Relaxed structures from a DFT study of the reaction OH* + CF3COOH → O2CCF3* + H2O (surface group's replacement) on hydroxylated MgO(111), with 13.1 bridging OH per nm²

They can include metastable forms and reference structures, such as a clean host or a free molecule. Learned potentials proposed many of the starting structures, and made any amorphous part.

A slab (C2F3H25Mg36O50), relaxed in r2SCAN+rVV10 with the first 36 atoms held:
116
Lattice="10.2758 0 0 -5.1379 8.8991 0 0 0 27.5" pbc="T T F"
H 0.854 1.482 6
H 5.992 1.482 6
H 3.423 2.966 6
H 8.561 2.966 6
H 0.854 4.449 6
H 5.992 4.449 6
H -1.714 5.932 6
H 3.423 5.932 6
H 0.854 7.415 6
H 5.992 7.415 6
H -1.715 8.898 6
H 3.424 8.898 6
O 0.855 1.48 6.954
O 5.993 1.48 6.954
O 3.424 2.963 6.954
O 8.562 2.963 6.954
O 0.855 4.446 6.954
O 5.993 4.446 6.954
O -1.714 5.929 6.954
O 3.424 5.929 6.954
O 0.855 7.412 6.954
O 5.993 7.412 6.954
O -1.714 8.896 6.954
O 3.424 8.896 6.954
Mg 2.567 1.48 8.017
Mg 7.705 1.48 8.017
Mg -0.002 2.963 8.017
Mg 5.136 2.963 8.017
Mg 2.567 4.446 8.017
Mg 7.705 4.446 8.017
Mg -0.002 5.93 8.017
Mg 5.136 5.93 8.017
Mg -2.57 7.413 8.017
Mg 2.567 7.413 8.017
Mg -0.002 8.896 8.017
Mg 5.136 8.896 8.017
O -0.856 1.483 9.234
O 4.28 1.481 9.235
O 1.713 2.967 9.241
O 6.85 2.963 9.234
O -0.859 4.444 9.233
O 4.279 4.446 9.24
O 1.712 5.928 9.235
O 6.846 5.929 9.238
O -0.861 7.414 9.232
O 4.281 7.411 9.234
O -3.425 8.897 9.233
O 1.712 8.895 9.233
Mg 8.561 0.008 10.439
Mg 0.847 4.439 10.443
Mg 6.003 4.441 10.449
Mg 3.425 5.924 10.434
Mg -4.274 7.417 10.443
Mg 0.844 7.423 10.432
Mg 3.421 -0.001 10.456
Mg 0.858 1.481 10.456
Mg 5.994 1.48 10.454
Mg 3.423 2.956 10.453
Mg 8.562 2.964 10.457
Mg -1.719 5.928 10.453
O 0.003 0 11.638
O -0.013 5.929 11.631
O 2.567 1.483 11.667
O 7.71 1.476 11.657
O 0.006 2.97 11.67
O 5.143 2.959 11.654
O 7.706 4.447 11.665
O 2.576 4.462 11.692
O 5.119 5.928 11.674
O -2.58 7.412 11.666
O 2.576 7.399 11.651
O 0 8.894 11.653
Mg 4.328 4.415 12.846
Mg 1.653 5.97 12.786
Mg 4.291 7.444 12.798
Mg 6.843 0.003 12.902
Mg 4.28 1.476 12.894
Mg 9.414 1.471 12.896
Mg 1.704 2.954 12.912
Mg 6.865 2.958 12.904
Mg -0.846 4.445 12.896
Mg -3.415 5.931 12.91
Mg -0.863 7.423 12.888
Mg -3.436 8.887 12.908
O 3.413 0.001 13.946
O 0.848 1.474 13.947
O 5.988 1.489 13.946
O -1.693 2.964 13.948
O 3.427 2.997 13.946
O 5.994 4.448 13.935
O -1.695 5.93 13.944
O 0.858 7.406 13.908
O 5.929 7.385 13.936
O 3.43 8.852 13.906
O 0.924 4.498 13.963
O 3.368 5.806 14.173
H 2.757 5.121 14.512
H 0.882 7.204 14.847
H 6.068 1.383 14.893
H 0.817 1.469 14.902
H 3.511 2.867 14.889
H 8.552 2.911 14.902
H 5.957 4.454 14.889
H 0.748 4.646 14.894
H -1.687 5.958 14.899
H 5.835 7.438 14.887
H 3.5 8.747 14.856
H -1.667 8.849 14.898
H 3.562 6.37 15.041
O 3.64 7.187 16.236
O 1.554 6.382 16.525
C 2.475 7.174 16.733
F 7.233 0.612 16.847
C 2.191 8.401 17.642
F 1.046 8.304 18.313
F 3.173 8.633 18.517

A slab (C2F3H25Mg36O50), relaxed in r2SCAN+rVV10 with the first 36 atoms held:
116
Lattice="10.2758 0 0 -5.1379 8.8991 0 0 0 27.5" pbc="T T F"
H 0.854 1.482 6
H 5.992 1.482 6
H 3.423 2.966 6
H 8.561 2.966 6
H 0.854 4.449 6
H 5.992 4.449 6
H -1.714 5.932 6
H 3.423 5.932 6
H 0.854 7.415 6
H 5.992 7.415 6
H -1.715 8.898 6
H 3.424 8.898 6
O 0.855 1.48 6.954
O 5.993 1.48 6.954
O 3.424 2.963 6.954
O 8.562 2.963 6.954
O 0.855 4.446 6.954
O 5.993 4.446 6.954
O -1.714 5.929 6.954
O 3.424 5.929 6.954
O 0.855 7.412 6.954
O 5.993 7.412 6.954
O -1.714 8.896 6.954
O 3.424 8.896 6.954
Mg 2.567 1.48 8.017
Mg 7.705 1.48 8.017
Mg -0.002 2.963 8.017
Mg 5.136 2.963 8.017
Mg 2.567 4.446 8.017
Mg 7.705 4.446 8.017
Mg -0.002 5.93 8.017
Mg 5.136 5.93 8.017
Mg -2.57 7.413 8.017
Mg 2.567 7.413 8.017
Mg -0.002 8.896 8.017
Mg 5.136 8.896 8.017
O -0.856 1.483 9.234
O 4.28 1.481 9.235
O 1.713 2.967 9.241
O 6.85 2.963 9.235
O -0.859 4.445 9.233
O 4.279 4.446 9.239
O 1.712 5.928 9.235
O 6.846 5.929 9.238
O -0.861 7.414 9.232
O 4.281 7.411 9.234
O -3.425 8.897 9.233
O 1.712 8.895 9.233
Mg 8.561 0.008 10.438
Mg 0.848 4.439 10.443
Mg 6.003 4.441 10.449
Mg 3.425 5.924 10.434
Mg -4.273 7.416 10.442
Mg 0.844 7.423 10.433
Mg 0.858 1.481 10.456
Mg 5.994 1.48 10.455
Mg 3.423 2.956 10.453
Mg 8.562 2.964 10.457
Mg -1.718 5.928 10.453
Mg -1.717 8.898 10.456
O 0.003 0 11.638
O -0.013 5.929 11.633
O 2.567 1.483 11.667
O 7.71 1.476 11.657
O 0.006 2.97 11.67
O 5.142 2.959 11.655
O 7.706 4.446 11.665
O 2.576 4.462 11.692
O 5.119 5.927 11.673
O -2.579 7.411 11.666
O 2.576 7.399 11.651
O -0.001 8.894 11.654
Mg 4.328 4.415 12.846
Mg 1.653 5.97 12.786
Mg 4.29 7.442 12.798
Mg 6.843 0.003 12.902
Mg 4.28 1.476 12.895
Mg 9.414 1.471 12.895
Mg 1.704 2.954 12.912
Mg 6.865 2.958 12.904
Mg -0.846 4.445 12.897
Mg -3.415 5.931 12.909
Mg -0.862 7.423 12.89
Mg -3.437 8.886 12.907
O 3.412 0.001 13.944
O 0.848 1.474 13.948
O 5.988 1.489 13.946
O -1.692 2.964 13.948
O 3.426 2.996 13.946
O 5.994 4.448 13.935
O -1.695 5.93 13.944
O 0.859 7.406 13.909
O 5.93 7.385 13.935
O 3.43 8.853 13.905
O 0.925 4.498 13.963
O 3.373 5.807 14.17
H 2.758 5.127 14.512
H 6.064 1.379 14.892
H 0.813 1.465 14.902
H 3.508 2.871 14.89
H 8.551 2.911 14.901
H 5.957 4.453 14.889
H 0.749 4.642 14.895
H -1.689 5.956 14.899
H 0.891 7.215 14.85
H 5.834 7.434 14.886
H 3.506 8.75 14.855
H -1.684 8.853 14.897
H 3.579 6.368 15.038
O 3.679 7.179 16.229
O 1.587 6.394 16.535
C 2.519 7.174 16.739
F 7.189 0.594 16.852
C 2.253 8.4 17.654
F 1.166 8.266 18.409
F 3.286 8.691 18.45

A slab (C2F3H25Mg36O50), relaxed in r2SCAN+rVV10 with the first 36 atoms held:
116
Lattice="10.2758 0 0 -5.1379 8.8991 0 0 0 27.5" pbc="T T F"
H 0.854 1.482 6
H 5.992 1.482 6
H 3.423 2.966 6
H 8.561 2.966 6
H 0.854 4.449 6
H 5.992 4.449 6
H -1.714 5.932 6
H 3.423 5.932 6
H 0.854 7.415 6
H 5.992 7.415 6
H -1.715 8.898 6
H 3.424 8.898 6
O 0.855 1.48 6.954
O 5.993 1.48 6.954
O 3.424 2.963 6.954
O 8.562 2.963 6.954
O 0.855 4.446 6.954
O 5.993 4.446 6.954
O -1.714 5.929 6.954
O 3.424 5.929 6.954
O 0.855 7.412 6.954
O 5.993 7.412 6.954
O -1.714 8.896 6.954
O 3.424 8.896 6.954
Mg 2.567 1.48 8.017
Mg 7.705 1.48 8.017
Mg -0.002 2.963 8.017
Mg 5.136 2.963 8.017
Mg 2.567 4.446 8.017
Mg 7.705 4.446 8.017
Mg -0.002 5.93 8.017
Mg 5.136 5.93 8.017
Mg -2.57 7.413 8.017
Mg 2.567 7.413 8.017
Mg -0.002 8.896 8.017
Mg 5.136 8.896 8.017
O 4.28 1.48 9.236
O 9.418 1.481 9.235
O 1.711 2.964 9.236
O 6.85 2.963 9.236
O -0.858 4.447 9.236
O 4.28 4.446 9.234
O 1.71 5.929 9.235
O 6.85 5.929 9.235
O -0.858 7.413 9.236
O 4.28 7.413 9.232
O -3.426 8.896 9.234
O 1.71 8.897 9.235
Mg 0.856 1.481 10.448
Mg 5.993 1.48 10.449
Mg 3.424 2.963 10.449
Mg 8.562 2.964 10.449
Mg 5.993 4.446 10.447
Mg -1.714 5.929 10.45
Mg 3.423 5.928 10.443
Mg 0.854 7.413 10.448
Mg 5.994 7.413 10.443
Mg -1.715 8.897 10.449
Mg 3.423 8.897 10.443
Mg 0.855 4.446 10.45
O 5.137 8.896 11.65
O 2.567 1.482 11.663
O 7.707 1.478 11.662
O -0.001 2.965 11.663
O 5.138 2.963 11.661
O 2.568 4.448 11.662
O 7.705 4.446 11.663
O -0.002 5.93 11.663
O 5.137 5.928 11.652
O -2.573 7.413 11.662
O 2.566 7.412 11.653
O -0.002 8.896 11.662
Mg 4.28 1.481 12.88
Mg 9.42 1.478 12.876
Mg 1.711 2.962 12.887
Mg 6.849 2.964 12.88
Mg -0.857 4.448 12.885
Mg 4.28 4.451 12.877
Mg 1.715 5.931 12.879
Mg 6.846 5.933 12.88
Mg -0.858 7.414 12.881
Mg 4.282 7.414 12.851
Mg -3.429 8.895 12.879
Mg 1.714 8.895 12.88
O 0.855 1.479 13.94
O 5.993 1.481 13.941
O 3.428 2.967 13.939
O 8.563 2.962 13.941
O 0.857 4.45 13.943
O 5.992 4.449 13.942
O -1.715 5.931 13.942
O 3.429 5.939 13.94
O 0.857 7.414 13.943
O 5.986 7.415 13.94
O -1.714 8.897 13.941
O 3.428 8.894 13.937
H 0.793 1.407 14.888
H 6.002 1.462 14.894
H 8.557 2.923 14.893
H 3.456 2.987 14.892
H 0.88 4.466 14.896
H 5.978 4.474 14.895
H -1.746 5.947 14.895
H 3.475 5.997 14.891
H 0.871 7.41 14.896
H 5.853 7.406 14.885
H 3.5 8.753 14.877
H -1.752 8.89 14.893
O 4.435 7.668 16.895
O -0.111 0.916 17.048
C 4.566 8.665 17.537
H -0.091 1.595 17.737
C 4.186 8.684 19.041
F 2.885 8.45 19.192
F 9.599 0.986 19.607
F 4.87 7.754 19.702

A slab (C2F3H23Mg36O49), relaxed in r2SCAN+rVV10 with the first 36 atoms held:
113
Lattice="10.2758 0 0 -5.1379 8.8991 0 0 0 27.5" pbc="T T F"
H 0.854 1.482 6
H 5.992 1.482 6
H 3.423 2.966 6
H 8.561 2.966 6
H 0.854 4.449 6
H 5.992 4.449 6
H -1.714 5.932 6
H 3.423 5.932 6
H 0.854 7.415 6
H 5.992 7.415 6
H -1.715 8.898 6
H 3.424 8.898 6
O 0.855 1.48 6.954
O 5.993 1.48 6.954
O 3.424 2.963 6.954
O 8.562 2.963 6.954
O 0.855 4.446 6.954
O 5.993 4.446 6.954
O -1.714 5.929 6.954
O 3.424 5.929 6.954
O 0.855 7.412 6.954
O 5.993 7.412 6.954
O -1.714 8.896 6.954
O 3.424 8.896 6.954
Mg 2.567 1.48 8.017
Mg 7.705 1.48 8.017
Mg -0.002 2.963 8.017
Mg 5.136 2.963 8.017
Mg 2.567 4.446 8.017
Mg 7.705 4.446 8.017
Mg -0.002 5.93 8.017
Mg 5.136 5.93 8.017
Mg -2.57 7.413 8.017
Mg 2.567 7.413 8.017
Mg -0.002 8.896 8.017
Mg 5.136 8.896 8.017
O 4.281 1.48 9.233
O 9.418 1.48 9.231
O 1.715 2.968 9.237
O 6.848 2.962 9.233
O -0.859 4.446 9.228
O 4.281 4.448 9.239
O 1.714 5.93 9.238
O 6.842 5.93 9.239
O -0.859 7.414 9.229
O 4.279 7.411 9.24
O -3.427 8.898 9.232
O 1.714 8.891 9.24
Mg 8.562 0.001 10.45
Mg 0.855 1.482 10.448
Mg 3.426 2.959 10.447
Mg 8.561 2.963 10.448
Mg 0.848 4.444 10.441
Mg 5.996 4.442 10.448
Mg -1.716 5.93 10.445
Mg 3.426 5.931 10.448
Mg -4.28 7.418 10.448
Mg 0.849 7.416 10.444
Mg -1.713 8.896 10.449
Mg 5.994 1.477 10.452
O 0.001 0.001 11.647
O 0 2.965 11.647
O -0.01 5.931 11.631
O -2.571 7.412 11.65
O 2.57 1.485 11.658
O 7.705 1.476 11.656
O 5.135 2.959 11.653
O 7.701 4.447 11.651
O 2.588 4.465 11.68
O 5.11 5.932 11.695
O 2.582 7.392 11.692
O 0.002 8.893 11.658
Mg 1.664 5.92 12.831
Mg 1.717 0.001 12.878
Mg 4.276 1.482 12.89
Mg 9.416 1.484 12.879
Mg 1.701 2.962 12.89
Mg 6.852 2.958 12.886
Mg -0.861 4.443 12.882
Mg 4.299 4.416 12.858
Mg -3.418 5.928 12.885
Mg -0.86 7.414 12.882
Mg 4.304 7.448 12.869
Mg 1.703 8.895 12.903
O 3.423 0 13.938
O 0.85 1.471 13.934
O 5.984 1.483 13.939
O 3.419 2.994 13.942
O 8.557 2.958 13.934
O 0.847 4.442 13.897
O 5.979 4.444 13.91
O -1.713 5.931 13.935
O 0.862 7.393 13.925
O 5.993 7.412 13.913
O 3.421 8.884 13.928
O 3.413 5.961 14.26
H 1 4.659 14.821
H 8.627 0.024 14.879
H 0.846 1.523 14.887
H 6.01 1.468 14.893
H -1.654 2.998 14.886
H 3.397 2.952 14.895
H 5.992 4.461 14.862
H -1.676 5.905 14.889
H 0.856 7.234 14.868
H -4.214 7.472 14.862
H -1.688 8.874 14.891
C 3.11 5.95 15.501
O 2.044 5.663 16.028
F 5.406 5.796 16.328
F 4.435 7.733 16.44
C 4.213 6.397 16.521
F 3.849 6.138 17.772

A slab (C2F3H23Mg36O49), relaxed in r2SCAN+rVV10 with the first 36 atoms held:
113
Lattice="10.2758 0 0 -5.1379 8.8991 0 0 0 27.5" pbc="T T F"
H 0.854 1.482 6
H 5.992 1.482 6
H 3.423 2.966 6
H 8.561 2.966 6
H 0.854 4.449 6
H 5.992 4.449 6
H -1.714 5.932 6
H 3.423 5.932 6
H 0.854 7.415 6
H 5.992 7.415 6
H -1.714 8.898 6
H 3.424 8.898 6
O 0.855 1.48 6.954
O 5.993 1.48 6.954
O 3.424 2.963 6.954
O 8.562 2.963 6.954
O 0.855 4.446 6.954
O 5.993 4.446 6.954
O -1.714 5.929 6.954
O 3.424 5.929 6.954
O 0.855 7.412 6.954
O 5.993 7.412 6.954
O -1.714 8.896 6.954
O 3.424 8.896 6.954
Mg 2.567 1.48 8.016
Mg 7.705 1.48 8.016
Mg -0.002 2.963 8.016
Mg 5.136 2.963 8.016
Mg 2.567 4.446 8.016
Mg 7.705 4.446 8.016
Mg -0.002 5.93 8.016
Mg 5.136 5.93 8.016
Mg -2.57 7.413 8.016
Mg 2.567 7.413 8.016
Mg -0.002 8.896 8.016
Mg 5.136 8.896 8.016
O 4.28 1.48 9.231
O 9.419 1.481 9.233
O 1.714 2.969 9.239
O 6.849 2.962 9.232
O -0.859 4.445 9.229
O 4.279 4.448 9.239
O 1.714 5.93 9.238
O 6.842 5.93 9.238
O -0.86 7.413 9.228
O 4.281 7.411 9.239
O -3.428 8.898 9.232
O 1.714 8.892 9.237
Mg 8.563 0.002 10.447
Mg 5.993 1.478 10.447
Mg 3.424 2.959 10.449
Mg 8.563 2.963 10.448
Mg 0.848 4.444 10.444
Mg 5.996 4.442 10.447
Mg -1.716 5.93 10.445
Mg 3.426 5.929 10.448
Mg -4.28 7.417 10.447
Mg 0.848 7.416 10.441
Mg -1.715 8.896 10.447
Mg 0.856 1.483 10.452
O 5.138 2.959 11.647
O 7.704 4.447 11.649
O -0.01 5.928 11.631
O -2.575 7.413 11.65
O 0 8.894 11.647
O 10.272 0.001 11.652
O 2.567 1.484 11.656
O 7.707 1.476 11.658
O 0.001 2.966 11.658
O 2.581 4.467 11.692
O 5.109 5.927 11.694
O 2.587 7.395 11.68
Mg 1.664 5.938 12.831
Mg 1.714 0.002 12.885
Mg 4.278 1.477 12.88
Mg 9.414 1.479 12.89
Mg 1.704 2.964 12.903
Mg 6.855 2.96 12.878
Mg -0.86 4.446 12.882
Mg 4.303 4.411 12.868
Mg -3.418 5.932 12.885
Mg -0.861 7.416 12.881
Mg 4.298 7.444 12.858
Mg 1.7 8.898 12.891
O 3.419 0.002 13.933
O 0.846 1.476 13.939
O 5.988 1.491 13.935
O 3.421 2.977 13.929
O 8.56 2.961 13.938
O 5.993 4.449 13.913
O 0.861 4.466 13.924
O -1.713 5.929 13.935
O 0.847 7.417 13.898
O 5.98 7.416 13.908
O 3.419 8.866 13.942
O 3.412 5.899 14.259
H 0.994 7.198 14.821
H 8.536 0.011 14.896
H 5.983 1.436 14.888
H 0.871 1.49 14.893
H 3.489 2.938 14.879
H -1.691 2.988 14.891
H 6.056 4.383 14.861
H 0.858 4.63 14.865
H -1.677 5.95 14.889
H 5.993 7.399 14.861
H -1.659 8.851 14.884
C 3.107 5.905 15.5
O 2.038 6.178 16.026
F 5.401 6.089 16.332
F 4.456 4.139 16.438
C 4.215 5.472 16.521
F 3.845 5.722 17.772

A slab (C2F3H23Mg36O49), relaxed in r2SCAN+rVV10 with the first 36 atoms held:
113
Lattice="10.2758 0 0 -5.1379 8.8991 0 0 0 27.5" pbc="T T F"
H 0.854 1.482 6
H 5.992 1.482 6
H 3.423 2.966 6
H 8.561 2.966 6
H 0.854 4.449 6
H 5.992 4.449 6
H -1.714 5.932 6
H 3.423 5.932 6
H 0.854 7.415 6
H 5.992 7.415 6
H -1.715 8.898 6
H 3.424 8.898 6
O 0.855 1.48 6.954
O 5.993 1.48 6.954
O 3.424 2.963 6.954
O 8.562 2.963 6.954
O 0.855 4.446 6.954
O 5.993 4.446 6.954
O -1.714 5.929 6.954
O 3.424 5.929 6.954
O 0.855 7.412 6.954
O 5.993 7.412 6.954
O -1.714 8.896 6.954
O 3.424 8.896 6.954
Mg 2.567 1.48 8.017
Mg 7.705 1.48 8.017
Mg -0.002 2.963 8.017
Mg 5.136 2.963 8.017
Mg 2.567 4.446 8.017
Mg 7.705 4.446 8.017
Mg -0.002 5.93 8.017
Mg 5.136 5.93 8.017
Mg -2.57 7.413 8.017
Mg 2.567 7.413 8.017
Mg -0.002 8.896 8.017
Mg 5.136 8.896 8.017
O 4.28 1.478 9.228
O 9.42 1.481 9.232
O 1.713 2.969 9.238
O 6.851 2.963 9.229
O -0.859 4.447 9.234
O 4.279 4.449 9.239
O 1.712 5.931 9.239
O 6.843 5.929 9.24
O -0.859 7.411 9.233
O 4.279 7.412 9.24
O -3.427 8.896 9.232
O 1.715 8.89 9.239
Mg 8.564 0.002 10.447
Mg 0.857 1.482 10.448
Mg 5.994 1.478 10.445
Mg 3.425 2.956 10.442
Mg 8.561 2.965 10.449
Mg 0.85 4.446 10.447
Mg 5.998 4.442 10.445
Mg 3.423 5.932 10.448
Mg -4.279 7.416 10.45
Mg 0.849 7.414 10.448
Mg -1.714 8.895 10.447
Mg -1.717 5.929 10.453
O 0.001 0.001 11.648
O 2.568 1.483 11.648
O 7.705 1.479 11.649
O 5.142 2.957 11.631
O 0.002 2.968 11.658
O 7.701 4.448 11.659
O 2.573 4.473 11.681
O -0.005 5.926 11.653
O 5.112 5.932 11.693
O -2.574 7.411 11.657
O 2.583 7.392 11.695
O 0 8.893 11.651
Mg 4.296 4.401 12.831
Mg 6.844 0.003 12.885
Mg -0.857 1.487 12.878
Mg 4.279 1.475 12.882
Mg 1.715 2.953 12.891
Mg 6.851 2.961 12.882
Mg -0.855 4.444 12.89
Mg 1.675 5.93 12.859
Mg 6.852 5.922 12.904
Mg -0.865 7.413 12.887
Mg 4.299 7.451 12.868
Mg -3.423 8.896 12.88
O 0.849 1.472 13.935
O 5.994 1.48 13.934
O -1.711 2.963 13.938
O 3.425 2.955 13.899
O 5.972 4.442 13.926
O 0.883 4.458 13.943
O -1.708 5.924 13.94
O 0.859 7.4 13.909
O 5.983 7.405 13.929
O -1.716 8.889 13.935
O 3.424 8.896 13.913
O 3.456 5.936 14.262
H 3.536 3.194 14.822
H 3.423 0.067 14.886
H 8.581 0.087 14.862
H 0.891 1.49 14.888
H 5.957 1.496 14.888
H 8.528 2.976 14.891
H 0.859 4.416 14.896
H 5.829 4.355 14.867
H -1.736 5.936 14.893
H 0.866 7.418 14.862
H -4.294 7.481 14.88
C 3.601 5.669 15.502
O 3.892 4.605 16.029
F 2.318 7.583 16.324
F 4.481 7.705 16.448
C 3.432 6.847 16.522
F 3.382 6.402 17.773

A slab (C2F3H25Mg36O50), relaxed in r2SCAN+rVV10 with the first 36 atoms held:
116
Lattice="10.2758 0 0 -5.1379 8.8991 0 0 0 27.5" pbc="T T F"
H 0.854 1.482 6
H 5.992 1.482 6
H 3.423 2.966 6
H 8.561 2.966 6
H 0.854 4.449 6
H 5.992 4.449 6
H -1.714 5.932 6
H 3.423 5.932 6
H 0.854 7.415 6
H 5.992 7.415 6
H -1.715 8.898 6
H 3.424 8.898 6
O 0.855 1.48 6.954
O 5.993 1.48 6.954
O 3.424 2.963 6.954
O 8.562 2.963 6.954
O 0.855 4.446 6.954
O 5.993 4.446 6.954
O -1.714 5.929 6.954
O 3.424 5.929 6.954
O 0.855 7.412 6.954
O 5.993 7.412 6.954
O -1.714 8.896 6.954
O 3.424 8.896 6.954
Mg 2.567 1.48 8.017
Mg 7.705 1.48 8.017
Mg -0.002 2.963 8.017
Mg 5.136 2.963 8.017
Mg 2.567 4.446 8.017
Mg 7.705 4.446 8.017
Mg -0.002 5.93 8.017
Mg 5.136 5.93 8.017
Mg -2.57 7.413 8.017
Mg 2.567 7.413 8.017
Mg -0.002 8.896 8.017
Mg 5.136 8.896 8.017
O 4.282 1.477 9.233
O 9.418 1.48 9.235
O 1.712 2.965 9.233
O 6.851 2.962 9.233
O -0.861 4.446 9.231
O 4.281 4.448 9.234
O 1.712 5.932 9.235
O 6.846 5.93 9.238
O -0.859 7.415 9.233
O 4.28 7.414 9.239
O -3.426 8.896 9.234
O 1.713 8.893 9.24
Mg 3.423 2.953 10.439
Mg 0.844 4.437 10.433
Mg 6.002 4.443 10.443
Mg 3.425 5.935 10.434
Mg -4.273 7.418 10.448
Mg 0.848 7.421 10.443
Mg 8.561 0.005 10.453
Mg 0.856 1.48 10.455
Mg 5.995 1.479 10.456
Mg 8.559 2.961 10.456
Mg -1.718 5.931 10.453
Mg -1.713 8.896 10.457
O 5.14 2.96 11.638
O -0.012 5.93 11.632
O 0.005 0.002 11.655
O 2.572 1.485 11.658
O 7.704 1.477 11.667
O -0.001 2.966 11.654
O 7.697 4.448 11.665
O 2.575 4.46 11.651
O 5.119 5.932 11.672
O -2.57 7.413 11.664
O 2.576 7.398 11.69
O 0.006 8.89 11.669
Mg 4.29 4.417 12.798
Mg 1.654 5.89 12.787
Mg 4.328 7.445 12.845
Mg 1.727 0.003 12.904
Mg 6.842 0.006 12.912
Mg 4.276 1.489 12.896
Mg 9.418 1.484 12.895
Mg 1.705 2.957 12.902
Mg 6.839 2.973 12.906
Mg -0.862 4.436 12.89
Mg -3.415 5.929 12.909
Mg -0.846 7.414 12.896
O 0.85 1.472 13.947
O 5.986 1.487 13.947
O 3.43 3.008 13.907
O 8.549 2.959 13.943
O 0.859 4.454 13.911
O 5.93 4.474 13.934
O -1.695 5.93 13.944
O 5.994 7.411 13.935
O -1.693 8.895 13.947
O 3.426 8.862 13.946
O 0.923 7.363 13.962
O 3.372 6.053 14.165
H 2.764 6.738 14.509
H 3.416 0.039 14.901
H 8.647 0.089 14.89
H 5.95 1.495 14.901
H 0.928 1.583 14.893
H -1.685 3.002 14.896
H 3.502 3.116 14.857
H 5.836 4.425 14.885
H 0.89 4.645 14.852
H -1.686 5.902 14.899
H 0.753 7.218 14.895
H 5.956 7.405 14.889
H 3.577 5.491 15.036
O 3.675 4.693 16.228
O 1.59 5.495 16.535
C 2.52 4.716 16.749
F 2.031 2.408 16.924
C 2.257 3.515 17.697
F 3.299 3.234 18.484
F 1.185 3.679 18.467

A slab (C2F3H25Mg36O50), relaxed in r2SCAN+rVV10 with the first 36 atoms held:
116
Lattice="10.2758 0 0 -5.1379 8.8991 0 0 0 27.5" pbc="T T F"
H 0.854 1.482 6
H 5.992 1.482 6
H 3.423 2.966 6
H 8.561 2.966 6
H 0.854 4.449 6
H 5.992 4.449 6
H -1.714 5.932 6
H 3.423 5.932 6
H 0.854 7.415 6
H 5.992 7.415 6
H -1.715 8.898 6
H 3.424 8.898 6
O 0.855 1.48 6.954
O 5.993 1.48 6.954
O 3.424 2.963 6.954
O 8.562 2.963 6.954
O 0.855 4.446 6.954
O 5.993 4.446 6.954
O -1.714 5.929 6.954
O 3.424 5.929 6.954
O 0.855 7.412 6.954
O 5.993 7.412 6.954
O -1.714 8.896 6.954
O 3.424 8.896 6.954
Mg 2.567 1.48 8.017
Mg 7.705 1.48 8.017
Mg -0.002 2.963 8.017
Mg 5.136 2.963 8.017
Mg 2.567 4.446 8.017
Mg 7.705 4.446 8.017
Mg -0.002 5.93 8.017
Mg 5.136 5.93 8.017
Mg -2.57 7.413 8.017
Mg 2.567 7.413 8.017
Mg -0.002 8.896 8.017
Mg 5.136 8.896 8.017
O 4.282 1.478 9.234
O 9.418 1.48 9.235
O 1.712 2.965 9.233
O 6.851 2.962 9.233
O -0.861 4.446 9.231
O 4.281 4.448 9.234
O 1.712 5.932 9.235
O 6.846 5.93 9.238
O -0.859 7.415 9.233
O 4.279 7.414 9.239
O -3.426 8.897 9.235
O 1.713 8.893 9.24
Mg 3.422 2.952 10.439
Mg 0.844 4.436 10.432
Mg 6.002 4.443 10.443
Mg 3.425 5.935 10.434
Mg -4.273 7.418 10.449
Mg 0.847 7.421 10.443
Mg 8.561 0.004 10.453
Mg 0.856 1.48 10.455
Mg 5.996 1.479 10.457
Mg 8.559 2.961 10.456
Mg -1.719 5.932 10.452
Mg -1.713 8.896 10.458
O 5.14 2.96 11.639
O -0.013 5.931 11.631
O 0.005 0.002 11.654
O 2.572 1.485 11.659
O 7.705 1.477 11.667
O -0.001 2.966 11.653
O 7.696 4.448 11.666
O 2.576 4.46 11.652
O 5.119 5.932 11.674
O -2.571 7.413 11.664
O 2.576 7.397 11.691
O 0.006 8.89 11.67
Mg 4.29 4.416 12.798
Mg 1.653 5.891 12.785
Mg 4.328 7.444 12.845
Mg 1.726 0.003 12.905
Mg 6.842 0.005 12.912
Mg 4.275 1.49 12.899
Mg 9.418 1.484 12.894
Mg 1.705 2.958 12.903
Mg 6.84 2.972 12.907
Mg -0.863 4.436 12.887
Mg -3.415 5.929 12.909
Mg -0.846 7.414 12.896
O 0.849 1.472 13.946
O 5.987 1.486 13.947
O 3.429 3.009 13.91
O 8.551 2.959 13.944
O 0.857 4.454 13.908
O 5.93 4.474 13.935
O -1.695 5.929 13.944
O 5.993 7.411 13.935
O -1.693 8.894 13.947
O 3.426 8.861 13.946
O 0.922 7.362 13.961
O 3.368 6.051 14.171
H 2.762 6.74 14.511
H 0.874 4.659 14.846
H 3.417 0.036 14.901
H 8.647 0.091 14.889
H 5.959 1.488 14.902
H 0.917 1.591 14.892
H -1.67 3.006 14.896
H 3.491 3.132 14.859
H 5.845 4.423 14.886
H -1.683 5.905 14.899
H 0.763 7.205 14.894
H 5.954 7.407 14.889
H 3.547 5.48 15.037
O 3.598 4.671 16.239
O 1.549 5.571 16.514
C 2.442 4.754 16.748
F 1.648 2.536 16.95
C 2.097 3.584 17.709
F 3.15 3.139 18.399
F 1.129 3.885 18.571
